Relaxed structures: Mg2ScSbO2

In Mg2ScSbO2 at 4 GPa, every Sc atom was replaced by Y or In. Each began in the structure of Mg2ScSbO2, and the atoms and the lattice relaxed at 4 GPa within its symmetry.

Mg2ScSbO2 (I4/mmm), at 4 GPa, relaxed in r2SCAN (VASP):
{"group": "I4/mmm", "cell": {"a": 3.981, "c": 10.969}, "sites": [["Mg", "4d", 0, 0.5, 0.25], ["O", "4e", 0, 0, 0.302], ["Sb", "2a", 0, 0, 0], ["Sc", "2b", 0, 0, 0.5]]}

Mg2ScSbO2 (I4/mmm), at 4 GPa, relaxed in PBE (VASP):
{"group": "I4/mmm", "cell": {"a": 4.011, "c": 10.985}, "sites": [["Mg", "4d", 0, 0.5, 0.25], ["O", "4e", 0, 0, 0.3025], ["Sb", "2a", 0, 0, 0], ["Sc", "2b", 0, 0, 0.5]]}

Mg2YSbO2 (I4/mmm), at 4 GPa, relaxed in r2SCAN (VASP):
{"group": "I4/mmm", "cell": {"a": 4.083, "c": 11.372}, "sites": [["Mg", "4d", 0, 0.5, 0.25], ["O", "4e", 0, 0, 0.2957], ["Sb", "2a", 0, 0, 0], ["Y", "2b", 0, 0, 0.5]]}

Mg2YSbO2 (I4/mmm), at 4 GPa, relaxed in PBEsol (GPAW):
{"group": "I4/mmm", "cell": {"a": 4.078, "c": 11.215}, "sites": [["Mg", "4d", 0, 0.5, 0.25], ["O", "4e", 0, 0, 0.2964], ["Sb", "2a", 0, 0, 0], ["Y", "2b", 0, 0, 0.5]]}

Mg2YSbO2 (I4/mmm), at 4 GPa, relaxed in PBE (VASP):
{"group": "I4/mmm", "cell": {"a": 4.109, "c": 11.38}, "sites": [["Mg", "4d", 0, 0.5, 0.25], ["O", "4e", 0, 0, 0.296], ["Sb", "2a", 0, 0, 0], ["Y", "2b", 0, 0, 0.5]]}

Mg2InSbO2 (I4/mmm), at 4 GPa, relaxed in r2SCAN (VASP):
{"group": "I4/mmm", "cell": {"a": 3.982, "c": 11.847}, "sites": [["In", "2b", 0, 0, 0.5], ["Mg", "4d", 0, 0.5, 0.25], ["O", "4e", 0, 0, 0.2901], ["Sb", "2a", 0, 0, 0]]}

Mg2InSbO2 (I4/mmm), at 4 GPa, relaxed in PBEsol (GPAW):
{"group": "I4/mmm", "cell": {"a": 3.998, "c": 11.563}, "sites": [["In", "2b", 0, 0, 0.5], ["Mg", "4d", 0, 0.5, 0.25], ["O", "4e", 0, 0, 0.2902], ["Sb", "2a", 0, 0, 0]]}

Mg2InSbO2 (I4/mmm), at 4 GPa, relaxed in PBE (VASP):
{"group": "I4/mmm", "cell": {"a": 4.024, "c": 11.9}, "sites": [["In", "2b", 0, 0, 0.5], ["Mg", "4d", 0, 0.5, 0.25], ["O", "4e", 0, 0, 0.2882], ["Sb", "2a", 0, 0, 0]]}
